Relaxed crystal structures

LaNiIn4 (Cmcm), relaxed in PBE:
{"group": "Cmcm", "cell": {"a": 4.535, "b": 17.066, "c": 7.308}, "sites": [["La", "4c", 0, 0.3822, 0.25], ["Ni", "4c", 0, 0.7263, 0.25], ["In", "4a", 0, 0, 0], ["In", "4c", 0, 0.5758, 0.25], ["In", "8f", 0, 0.1891, 0.0487]]}

LuNiAl4 (Cmcm), relaxed in PBE:
{"group": "Cmcm", "cell": {"a": 4.024, "b": 15.15, "c": 6.649}, "sites": [["Lu", "4c", 0, 0.3796, 0.25], ["Ni", "4c", 0, 0.7275, 0.25], ["Al", "4a", 0, 0, 0], ["Al", "4c", 0, 0.5738, 0.25], ["Al", "8f", 0, 0.1872, 0.0528]]}

ScNiAl4 (Cmcm), relaxed in PBE:
{"group": "Cmcm", "cell": {"a": 3.979, "b": 14.925, "c": 6.604}, "sites": [["Sc", "4c", 0, 0.3781, 0.25], ["Ni", "4c", 0, 0.7276, 0.25], ["Al", "4a", 0, 0, 0], ["Al", "4c", 0, 0.5714, 0.25], ["Al", "8f", 0, 0.1858, 0.0509]]}

LiScNiAl3 (Cmcm), relaxed in PBE:
{"group": "Cmcm", "cell": {"a": 3.987, "b": 15.291, "c": 6.54}, "sites": [["Sc", "4c", 0, 0.3702, 0.25], ["Ni", "4c", 0, 0.7259, 0.25], ["Li", "4a", 0, 0, 0], ["Al", "4c", 0, 0.5709, 0.25], ["Al", "8f", 0, 0.1853, 0.0497]]}

YMgNiAl3 (Cmcm), relaxed in PBE:
{"group": "Cmcm", "cell": {"a": 4.119, "b": 15.918, "c": 6.684}, "sites": [["Y", "4c", 0, 0.3747, 0.25], ["Ni", "4c", 0, 0.7265, 0.25], ["Mg", "4a", 0, 0, 0], ["Al", "4c", 0, 0.5796, 0.25], ["Al", "8f", 0, 0.1903, 0.0534]]}

LuMgNiAl3 (Cmcm), relaxed in PBE:
{"group": "Cmcm", "cell": {"a": 4.059, "b": 15.696, "c": 6.711}, "sites": [["Lu", "4c", 0, 0.3724, 0.25], ["Ni", "4c", 0, 0.7287, 0.25], ["Mg", "4a", 0, 0, 0], ["Al", "4c", 0, 0.5787, 0.25], ["Al", "8f", 0, 0.189, 0.0537]]}

YMg2NiAl2 (Cmcm), relaxed in PBE:
{"group": "Cmcm", "cell": {"a": 4.067, "b": 16.64, "c": 6.882}, "sites": [["Y", "4c", 0, 0.3695, 0.25], ["Ni", "4c", 0, 0.733, 0.25], ["Mg", "4a", 0, 0, 0], ["Mg", "4c", 0, 0.5823, 0.25], ["Al", "8f", 0, 0.1945, 0.0557]]}

ScMg2NiAl2 (Cmcm), relaxed in PBE:
{"group": "Cmcm", "cell": {"a": 4, "b": 16.125, "c": 6.816}, "sites": [["Sc", "4c", 0, 0.3645, 0.25], ["Ni", "4c", 0, 0.7349, 0.25], ["Mg", "4a", 0, 0, 0], ["Mg", "4c", 0, 0.5797, 0.25], ["Al", "8f", 0, 0.1917, 0.0536]]}

Li2ScNiAl2 (Cmcm), relaxed in PBE:
{"group": "Cmcm", "cell": {"a": 3.884, "b": 15.87, "c": 6.874}, "sites": [["Sc", "4c", 0, 0.3595, 0.25], ["Ni", "4c", 0, 0.7366, 0.25], ["Li", "4a", 0, 0, 0], ["Li", "4c", 0, 0.5799, 0.25], ["Al", "8f", 0, 0.1874, 0.0556]]}

LiYMgNiAl2 (Cmcm), relaxed in PBE:
{"group": "Cmcm", "cell": {"a": 4.023, "b": 16.586, "c": 6.904}, "sites": [["Y", "4c", 0, 0.368, 0.25], ["Ni", "4c", 0, 0.7339, 0.25], ["Li", "4a", 0, 0, 0], ["Mg", "4c", 0, 0.5789, 0.25], ["Al", "8f", 0, 0.1939, 0.0565]]}

LiYMgNiAl2 (Cmcm), relaxed in PBE:
{"group": "Cmcm", "cell": {"a": 3.96, "b": 16.567, "c": 6.948}, "sites": [["Y", "4c", 0, 0.3691, 0.25], ["Ni", "4c", 0, 0.7354, 0.25], ["Mg", "4a", 0, 0, 0], ["Li", "4c", 0, 0.5854, 0.25], ["Al", "8f", 0, 0.1932, 0.0585]]}

Li2YNiSi2 (Cmcm), relaxed in PBE:
{"group": "Cmcm", "cell": {"a": 3.894, "b": 16.589, "c": 6.321}, "sites": [["Y", "4c", 0, 0.365, 0.25], ["Ni", "4c", 0, 0.7237, 0.25], ["Li", "4a", 0, 0, 0], ["Li", "4c", 0, 0.5784, 0.25], ["Si", "8f", 0, 0.1898, 0.0545]]}

YMg3NiSi (Cmcm), relaxed in PBE:
{"group": "Cmcm", "cell": {"a": 4.539, "b": 16.723, "c": 6.247}, "sites": [["Y", "4c", 0, 0.3961, 0.25], ["Ni", "4c", 0, 0.7004, 0.25], ["Mg", "4a", 0, 0, 0], ["Si", "4c", 0, 0.5708, 0.25], ["Mg", "8f", 0, 0.189, 0.0266]]}
